Relaxed surfaces of Y2Rh3Ga (R-3m)

Miller indices refer to the conventional cell with roughly a = 5.6 Å, c = 11.8 Å. A slab's termination, or an adsorbate's site, needn't be the most stable one. Unless it was free, the lattice is the bulk crystal's, which may come from another functional.

A (01-12) slab (4 Ga, 12 Rh and 8 Y atoms), relaxed in r2SCAN with the first 9 atoms held:
24
Lattice="5.0864 0 0 0 5.5891 0 0 0 29.2892" pbc="T T F"
Rh 0.048 1.397 12.285
Rh 0.048 4.192 12.285
Y 2.773 0 13.179
Rh 1.583 2.795 14.156
Ga 4.126 2.795 14.156
Y 0.393 0 15.133
Rh 3.118 1.397 16.027
Rh 3.118 4.192 16.027
Y 0.758 2.795 16.921
Y 4.137 0 7.685
Rh 2.091 1.503 8.632
Rh 2.091 4.086 8.632
Y 4.796 2.795 9.503
Ga 1.051 0 10.366
Rh 3.616 0 10.416
Y 2.401 2.795 11.414
Ga 2.092 0 17.895
Rh 4.608 0 17.956
Y 3.482 2.795 18.881
Rh 1.027 1.382 19.731
Rh 1.027 4.207 19.731
Y 3.546 0 20.849
Rh 2.743 2.795 21.426
Ga 0.115 2.795 21.559

A (10-14) slab (5 Ga, 15 Rh and 10 Y atoms), relaxed in r2SCAN with the first 10 atoms held:
30
Lattice="5.5891 0 0 0 7.5571 0 0 0 27.8355" pbc="T T F"
Y 2.795 4.98 12.631
Rh 1.397 0.291 12.687
Rh 4.192 0.291 12.687
Y 0 3.159 12.742
Ga 2.795 2.003 13.946
Rh 0 5.781 13.946
Y 0 0.847 15.149
Rh 1.397 3.715 15.205
Rh 4.192 3.715 15.205
Y 2.795 6.583 15.261
Rh 1.37 1.075 7.823
Rh 4.219 1.075 7.823
Y 0 3.956 7.905
Rh 0 6.538 8.923
Ga 2.795 2.66 8.978
Y 2.795 6.929 9.597
Y 0 1.505 10.173
Rh 1.395 4.358 10.224
Rh 4.194 4.358 10.224
Ga 0 6.151 11.4
Rh 2.795 2.301 11.48
Ga 0 5.427 16.418
Rh 2.795 1.811 16.538
Y 0 2.464 17.748
Rh 1.392 7.194 17.664
Rh 4.197 7.194 17.664
Y 2.795 4.605 18.11
Rh 0 4.903 18.832
Ga 2.795 1.294 18.966
Y 0 7.247 19.919
